Relaxed structures: Sr2AlNbO6

The amount of Na in Sr2AlNbO6 was varied, by putting it in place of one Sr atom in cells of 70, 40 and 20 atoms. In each cell the atoms and the lattice relaxed.

Na substituting for Sr in Sr2AlNbO6 (Fm-3m), 7.14% Na, relaxed in r2SCAN:
{"group": "R3", "cell": {"a": 14.557, "c": 13.477}, "sites": [["Al", "3a", 0, 0, 0.7148], ["Al", "9b", 0.0474, 0.8091, 0.3807], ["Al", "9b", 0.1434, 0.4291, 0.7144], ["Na", "3a", 0, 0, 0.9646], ["Nb", "3a", 0, 0, 0.2108], ["Nb", "9b", 0.047, 0.8123, 0.8821], ["Nb", "9b", 0.1427, 0.4286, 0.2143], ["O", "9b", 0.0016, 0.5021, 0.9658], ["O", "9b", 0.0219, 0.4045, 0.2993], ["O", "9b", 0.0236, 0.9058, 0.794], ["O", "9b", 0.0242, 0.9031, 0.2991], ["O", "9b", 0.0258, 0.4048, 0.7963], ["O", "9b", 0.0697, 0.2162, 0.9661], ["O", "9b", 0.0712, 0.7159, 0.4627], ["O", "9b", 0.0717, 0.7127, 0.9657], ["O", "9b", 0.0738, 0.2148, 0.4628], ["O", "9b", 0.1168, 0.0234, 0.6321], ["O", "9b", 0.1228, 0.0244, 0.1311], ["O", "9b", 0.166, 0.3347, 0.7963], ["O", "9b", 0.1888, 0.7361, 0.1293], ["O", "9b", 0.191, 0.7414, 0.6327], ["Sr", "3a", 0, 0, 0.4624], ["Sr", "9b", 0.046, 0.8085, 0.1309], ["Sr", "9b", 0.0475, 0.8085, 0.6313], ["Sr", "9b", 0.1437, 0.4296, 0.465], ["Sr", "9b", 0.1438, 0.4289, 0.9639]]}

Na substituting for Sr in Sr2AlNbO6 (Fm-3m), 7.14% Na, relaxed in PBEsol:
{"group": "R3", "cell": {"a": 14.516, "c": 13.439}, "sites": [["Al", "3a", 0, 0, 0.7147], ["Al", "9b", 0.0474, 0.8091, 0.3807], ["Al", "9b", 0.1433, 0.429, 0.7144], ["Na", "3a", 0, 0, 0.9646], ["Nb", "3a", 0, 0, 0.2112], ["Nb", "9b", 0.0472, 0.812, 0.882], ["Nb", "9b", 0.1427, 0.4286, 0.2143], ["O", "9b", 0.0016, 0.5021, 0.9657], ["O", "9b", 0.022, 0.4045, 0.2995], ["O", "9b", 0.0236, 0.9057, 0.7941], ["O", "9b", 0.0242, 0.9032, 0.2993], ["O", "9b", 0.0257, 0.4046, 0.7963], ["O", "9b", 0.0698, 0.2161, 0.9661], ["O", "9b", 0.0709, 0.7157, 0.4628], ["O", "9b", 0.0718, 0.7126, 0.9654], ["O", "9b", 0.0739, 0.2149, 0.4628], ["O", "9b", 0.1168, 0.0234, 0.632], ["O", "9b", 0.1227, 0.0244, 0.1312], ["O", "9b", 0.1661, 0.3348, 0.7963], ["O", "9b", 0.1888, 0.7362, 0.1293], ["O", "9b", 0.191, 0.7413, 0.6326], ["Sr", "3a", 0, 0, 0.4625], ["Sr", "9b", 0.046, 0.8086, 0.1308], ["Sr", "9b", 0.0476, 0.8085, 0.6313], ["Sr", "9b", 0.1437, 0.4297, 0.465], ["Sr", "9b", 0.1438, 0.4289, 0.9638]]}

Na substituting for Sr in Sr2AlNbO6 (Fm-3m), 7.14% Na, relaxed in r2SCAN+rVV10:
{"group": "R3", "cell": {"a": 14.521, "c": 13.444}, "sites": [["Al", "3a", 0, 0, 0.7147], ["Al", "9b", 0.0473, 0.809, 0.3807], ["Al", "9b", 0.1434, 0.4291, 0.7145], ["Na", "3a", 0, 0, 0.9646], ["Nb", "3a", 0, 0, 0.2109], ["Nb", "9b", 0.0471, 0.8123, 0.8821], ["Nb", "9b", 0.1427, 0.4286, 0.2143], ["O", "9b", 0.0017, 0.5022, 0.9658], ["O", "9b", 0.0218, 0.4044, 0.2994], ["O", "9b", 0.0236, 0.906, 0.7942], ["O", "9b", 0.0243, 0.903, 0.2992], ["O", "9b", 0.0258, 0.4047, 0.7963], ["O", "9b", 0.0695, 0.2159, 0.9661], ["O", "9b", 0.0711, 0.716, 0.4627], ["O", "9b", 0.0717, 0.7126, 0.9657], ["O", "9b", 0.0739, 0.2148, 0.4626], ["O", "9b", 0.1167, 0.0234, 0.6321], ["O", "9b", 0.1226, 0.0244, 0.1309], ["O", "9b", 0.1659, 0.3347, 0.7963], ["O", "9b", 0.1888, 0.7359, 0.1293], ["O", "9b", 0.1913, 0.7414, 0.6327], ["Sr", "3a", 0, 0, 0.4624], ["Sr", "9b", 0.046, 0.8085, 0.1309], ["Sr", "9b", 0.0476, 0.8086, 0.6313], ["Sr", "9b", 0.1437, 0.4296, 0.4649], ["Sr", "9b", 0.1438, 0.4289, 0.9639]]}

Na substituting for Sr in Sr2AlNbO6 (Fm-3m), 12.5% Na, relaxed in r2SCAN:
{"group": "P-43m", "cell": {"a": 7.774}, "sites": [["Al", "4e", 0.25, 0.25, 0.75], ["Na", "1b", 0.5, 0.5, 0.5], ["Nb", "4e", 0.2533, 0.2533, 0.2533], ["O", "12i", 0.0042, 0.25, 0.75], ["O", "12i", 0.2479, 0.2479, 0.5053], ["Sr", "1a", 0, 0, 0], ["Sr", "3c", 0, 0.5, 0.5], ["Sr", "3d", 0, 0, 0.5]]}

Na substituting for Sr in Sr2AlNbO6 (Fm-3m), 12.5% Na, relaxed in PBEsol:
{"group": "P-43m", "cell": {"a": 7.754}, "sites": [["Al", "4e", 0.2499, 0.2499, 0.7501], ["Na", "1b", 0.5, 0.5, 0.5], ["Nb", "4e", 0.2529, 0.2529, 0.2529], ["O", "12i", 0.004, 0.2498, 0.7502], ["O", "12i", 0.2475, 0.2475, 0.5052], ["Sr", "1a", 0, 0, 0], ["Sr", "3c", 0, 0.5, 0.5], ["Sr", "3d", 0, 0, 0.5]]}

Na substituting for Sr in Sr2AlNbO6 (Fm-3m), 12.5% Na, relaxed in r2SCAN+rVV10:
{"group": "P-43m", "cell": {"a": 7.755}, "sites": [["Al", "4e", 0.25, 0.25, 0.75], ["Na", "1b", 0.5, 0.5, 0.5], ["Nb", "4e", 0.2533, 0.2533, 0.2533], ["O", "12i", 0.0043, 0.25, 0.75], ["O", "12i", 0.2479, 0.2479, 0.5055], ["Sr", "1a", 0, 0, 0], ["Sr", "3c", 0, 0.5, 0.5], ["Sr", "3d", 0, 0, 0.5]]}

Na substituting for Sr in Sr2AlNbO6 (Fm-3m), 25% Na, relaxed in r2SCAN:
{"group": "P-4m2", "cell": {"a": 5.483, "c": 7.77}, "sites": [["Al", "2g", 0, 0.5, 0.2502], ["Na", "1c", 0.5, 0.5, 0.5], ["Nb", "2g", 0, 0.5, 0.7436], ["O", "2g", 0, 0.5, 0.0041], ["O", "2g", 0, 0.5, 0.4937], ["O", "8l", 0.2431, 0.2528, 0.2479], ["Sr", "1a", 0, 0, 0], ["Sr", "1b", 0.5, 0.5, 0], ["Sr", "1d", 0, 0, 0.5]]}

Na substituting for Sr in Sr2AlNbO6 (Fm-3m), 25% Na, relaxed in PBEsol:
{"group": "P-4m2", "cell": {"a": 5.471, "c": 7.752}, "sites": [["Al", "2g", 0, 0.5, 0.2499], ["Na", "1c", 0.5, 0.5, 0.5], ["Nb", "2g", 0, 0.5, 0.7442], ["O", "2g", 0, 0.5, 0.0039], ["O", "2g", 0, 0.5, 0.4938], ["O", "8l", 0.2431, 0.2526, 0.2473], ["Sr", "1a", 0, 0, 0], ["Sr", "1b", 0.5, 0.5, 0], ["Sr", "1d", 0, 0, 0.5]]}

Na substituting for Sr in Sr2AlNbO6 (Fm-3m), 25% Na, relaxed in r2SCAN+rVV10:
{"group": "P-4m2", "cell": {"a": 5.47, "c": 7.751}, "sites": [["Al", "2g", 0, 0.5, 0.2501], ["Na", "1c", 0.5, 0.5, 0.5], ["Nb", "2g", 0, 0.5, 0.7436], ["O", "2g", 0, 0.5, 0.0041], ["O", "2g", 0, 0.5, 0.4934], ["O", "8l", 0.243, 0.253, 0.2478], ["Sr", "1a", 0, 0, 0], ["Sr", "1b", 0.5, 0.5, 0], ["Sr", "1d", 0, 0, 0.5]]}

Na substituting for Sr in Sr2AlNbO6 (Fm-3m), 25% Na, relaxed in HSE06:
{"group": "P-4m2", "cell": {"a": 5.471, "c": 7.755}, "sites": [["Al", "2g", 0, 0.5, 0.2502], ["Na", "1c", 0.5, 0.5, 0.5], ["Nb", "2g", 0, 0.5, 0.7436], ["O", "2g", 0, 0.5, 0.0032], ["O", "2g", 0, 0.5, 0.4948], ["O", "8l", 0.2437, 0.2521, 0.2479], ["Sr", "1a", 0, 0, 0], ["Sr", "1b", 0.5, 0.5, 0], ["Sr", "1d", 0, 0, 0.5]]}
